Relaxed structures: P2/c NiWO4(010) on P2/c ZnWO4(010)

1 cell of NiWO4(010) on 2 of ZnWO4(010), with [001] along [001]; the film is strained by +2.5% and +0.2% in the plane and −0.4% along its normal. The learned potential PET-MAD placed the film on the substrate, for up to three pairs of terminations. DFT then relaxed up to 6 Å on each side of the interface, with the rest of the substrate held and the rest of the film rigid, and the same atoms of each slab alone.

The interface (16 Ni, 128 O, 32 W and 16 Zn atoms), relaxed in r2SCAN+rVV10:
192
Lattice="0.0412 4.9081 0 -9.322 0 0 0 0 57.6" pbc="T T F"
O -5.84 2.785 6.79
O -1.179 2.785 6.79
O -8.092 4.588 6.79
O -3.431 4.588 6.79
Zn -4.657 1.235 7.325
Zn 0.004 1.235 7.325
W -6.967 3.686 7.835
W -2.306 3.686 7.835
O -5.961 0.275 8.363
O -1.3 0.275 8.363
O -8.009 2.187 8.363
O -3.348 2.187 8.363
O -5.956 2.75 9.542
O -1.295 2.75 9.542
O -7.971 4.616 9.539
O -3.31 4.616 9.539
W -6.982 1.228 10.011
W -2.321 1.228 10.011
Zn -4.631 3.682 10.756
Zn 0.03 3.682 10.756
O -5.792 0.475 11.109
O -1.131 0.475 11.109
O -8.176 1.979 11.108
O -3.515 1.979 11.108
O -5.77 2.93 12.485
O -1.109 2.93 12.485
O -8.151 4.432 12.485
O -3.49 4.432 12.485
Zn -4.651 1.227 12.804
Zn 0.01 1.227 12.804
W -6.961 3.681 13.596
W -2.3 3.681 13.596
O -5.975 0.316 14.036
O -1.314 0.316 14.036
O -7.988 2.138 14.036
O -3.327 2.138 14.036
O -5.954 2.77 15.235
O -1.293 2.77 15.235
O -7.967 4.592 15.235
O -3.306 4.592 15.235
W -6.981 1.227 15.675
W -2.32 1.227 15.675
Zn -4.63 3.681 16.467
Zn 0.031 3.681 16.467
O -5.791 0.476 16.786
O -1.13 0.476 16.786
O -8.171 1.978 16.786
O -3.51 1.978 16.786
O -5.77 2.93 18.174
O -1.109 2.93 18.174
O -8.151 4.432 18.174
O -3.49 4.432 18.174
Zn -4.651 1.227 18.493
Zn 0.01 1.227 18.493
W -6.961 3.681 19.285
W -2.3 3.681 19.285
O -5.975 0.316 19.725
O -1.314 0.316 19.725
O -7.988 2.138 19.725
O -3.327 2.138 19.725
O -5.954 2.77 20.924
O -1.293 2.77 20.924
O -7.967 4.592 20.924
O -3.306 4.592 20.924
W -6.981 1.227 21.364
W -2.32 1.227 21.364
Zn -4.63 3.681 22.156
Zn 0.031 3.681 22.156
O -5.791 0.476 22.475
O -1.13 0.476 22.475
O -8.171 1.978 22.475
O -3.51 1.978 22.475
O -5.77 2.932 23.87
O -1.11 2.932 23.87
O -8.148 4.433 23.87
O -3.487 4.433 23.871
Zn -9.31 1.229 24.189
Zn -4.649 1.229 24.189
W -6.959 3.684 24.977
W -2.298 3.684 24.977
O -5.972 0.317 25.419
O -1.311 0.316 25.419
O -7.987 2.143 25.419
O -3.327 2.143 25.42
O -5.954 2.772 26.623
O -1.293 2.772 26.623
O -7.964 4.597 26.623
O -3.303 4.596 26.623
W -6.98 1.23 27.061
W -2.319 1.23 27.061
Zn -9.29 3.685 27.869
Zn -4.629 3.685 27.869
O -5.784 0.493 28.174
O -1.123 0.492 28.174
O -8.174 1.971 28.175
O -3.514 1.97 28.175
O -5.76 2.92 29.545
O -1.098 2.92 29.545
O -8.156 4.452 29.545
O -3.495 4.453 29.545
Ni -9.309 1.232 29.761
Ni -4.648 1.232 29.762
W -6.959 3.686 30.647
W -2.297 3.687 30.647
O -5.966 0.337 31.05
O -1.304 0.337 31.05
O -7.99 2.128 31.051
O -3.328 2.128 31.05
O -5.954 2.793 32.276
O -1.292 2.793 32.276
O -7.958 4.579 32.277
O -3.297 4.579 32.277
W -6.976 1.232 32.678
W -2.314 1.232 32.678
Ni -9.286 3.686 33.557
Ni -4.625 3.686 33.557
O -5.763 0.495 33.79
O -1.101 0.495 33.789
O -8.189 1.968 33.79
O -3.528 1.969 33.79
O -5.791 3.01 35.085
O -1.13 3.01 35.085
O -8.12 4.359 35.084
O -3.459 4.359 35.084
Ni -9.306 1.235 35.347
Ni -4.645 1.235 35.347
W -6.955 3.687 36.261
W -2.294 3.687 36.261
O -5.952 0.345 36.645
O -1.291 0.345 36.645
O -8.001 2.122 36.648
O -3.34 2.122 36.648
O -5.931 2.8 37.86
O -1.27 2.8 37.86
O -7.98 4.576 37.858
O -3.319 4.576 37.858
W -6.975 1.232 38.244
W -2.314 1.232 38.244
Ni -9.286 3.687 39.159
Ni -4.625 3.687 39.159
O -5.812 0.557 39.421
O -1.151 0.557 39.421
O -8.14 1.903 39.422
O -3.479 1.903 39.422
O -5.791 3.01 40.697
O -1.13 3.01 40.697
O -8.12 4.359 40.696
O -3.459 4.359 40.696
Ni -9.306 1.235 40.959
Ni -4.645 1.235 40.959
W -6.955 3.687 41.873
W -2.294 3.687 41.873
O -5.952 0.345 42.256
O -1.291 0.345 42.256
O -8.001 2.122 42.26
O -3.34 2.122 42.26
O -5.931 2.8 43.472
O -1.27 2.8 43.472
O -7.98 4.576 43.47
O -3.319 4.576 43.47
W -6.975 1.232 43.856
W -2.314 1.232 43.856
Ni -9.286 3.687 44.771
Ni -4.625 3.687 44.771
O -5.812 0.557 45.033
O -1.151 0.557 45.033
O -8.14 1.903 45.033
O -3.479 1.903 45.033
O -5.759 2.95 46.384
O -1.097 2.95 46.383
O -8.154 4.421 46.383
O -3.493 4.421 46.384
Ni -9.306 1.233 46.691
Ni -4.645 1.233 46.692
W -6.956 3.687 47.486
W -2.294 3.687 47.486
O -5.963 0.292 47.952
O -1.302 0.291 47.951
O -7.989 2.177 47.953
O -3.329 2.177 47.955
O -5.934 2.728 49.135
O -1.274 2.729 49.134
O -7.974 4.647 49.133
O -3.314 4.647 49.133
W -6.972 1.232 49.653
W -2.314 1.232 49.653
Ni -9.284 3.686 50.165
Ni -4.622 3.686 50.166
O -5.856 0.342 50.713
O -1.195 0.342 50.711
O -8.091 2.121 50.713
O -3.431 2.122 50.713

The strained slab of P2/c NiWO4(010) alone (16 Ni, 64 O and 16 W atoms), relaxed in r2SCAN+rVV10:
96
Lattice="0.0412 4.9081 0 -9.322 0 0 0 0 34.56" pbc="T T F"
O -5.816 2.799 6.741
O -1.155 2.799 6.74
O -8.092 4.575 6.74
O -3.431 4.575 6.739
Ni -9.305 1.233 7.151
Ni -4.644 1.233 7.15
W -6.954 3.687 7.789
W -2.294 3.687 7.788
O -5.939 0.315 8.255
O -1.279 0.315 8.255
O -8.009 2.151 8.255
O -3.348 2.151 8.256
O -5.96 2.784 9.469
O -1.3 2.784 9.469
O -7.947 4.59 9.468
O -3.286 4.589 9.469
W -6.973 1.232 9.892
W -2.312 1.232 9.892
Ni -9.284 3.686 10.758
Ni -4.623 3.686 10.758
O -5.76 0.494 10.999
O -1.099 0.493 11
O -8.187 1.97 11
O -3.526 1.97 11
O -5.789 3.009 12.307
O -1.128 3.009 12.307
O -8.117 4.358 12.306
O -3.456 4.358 12.306
Ni -9.303 1.234 12.569
Ni -4.643 1.234 12.569
W -6.952 3.686 13.483
W -2.291 3.686 13.483
O -5.949 0.344 13.866
O -1.288 0.344 13.866
O -7.999 2.121 13.87
O -3.338 2.121 13.87
O -5.929 2.799 15.082
O -1.268 2.799 15.082
O -7.977 4.575 15.081
O -3.316 4.575 15.081
W -6.973 1.231 15.466
W -2.312 1.231 15.466
Ni -9.284 3.686 16.381
Ni -4.623 3.686 16.381
O -5.809 0.556 16.643
O -1.149 0.556 16.643
O -8.137 1.902 16.643
O -3.476 1.902 16.643
O -5.789 3.009 17.919
O -1.128 3.009 17.919
O -8.117 4.358 17.918
O -3.456 4.358 17.918
Ni -9.303 1.234 18.181
Ni -4.643 1.234 18.181
W -6.952 3.686 19.095
W -2.291 3.686 19.095
O -5.949 0.344 19.478
O -1.288 0.344 19.478
O -7.999 2.121 19.482
O -3.338 2.121 19.482
O -5.929 2.799 20.694
O -1.268 2.799 20.694
O -7.977 4.575 20.692
O -3.316 4.575 20.692
W -6.973 1.231 21.078
W -2.312 1.231 21.078
Ni -9.284 3.686 21.993
Ni -4.623 3.686 21.993
O -5.809 0.556 22.255
O -1.149 0.556 22.255
O -8.137 1.902 22.255
O -3.476 1.902 22.255
O -5.756 2.949 23.606
O -1.095 2.949 23.605
O -8.151 4.42 23.605
O -3.491 4.42 23.606
Ni -9.304 1.232 23.913
Ni -4.643 1.232 23.913
W -6.954 3.686 24.708
W -2.292 3.686 24.708
O -5.961 0.291 25.174
O -1.299 0.29 25.173
O -7.987 2.176 25.175
O -3.327 2.176 25.177
O -5.931 2.727 26.357
O -1.271 2.728 26.356
O -7.971 4.646 26.355
O -3.312 4.646 26.355
W -6.97 1.23 26.875
W -2.311 1.231 26.875
Ni -9.281 3.685 27.387
Ni -4.62 3.685 27.388
O -5.853 0.341 27.935
O -1.193 0.341 27.933
O -8.088 2.12 27.935
O -3.429 2.121 27.935
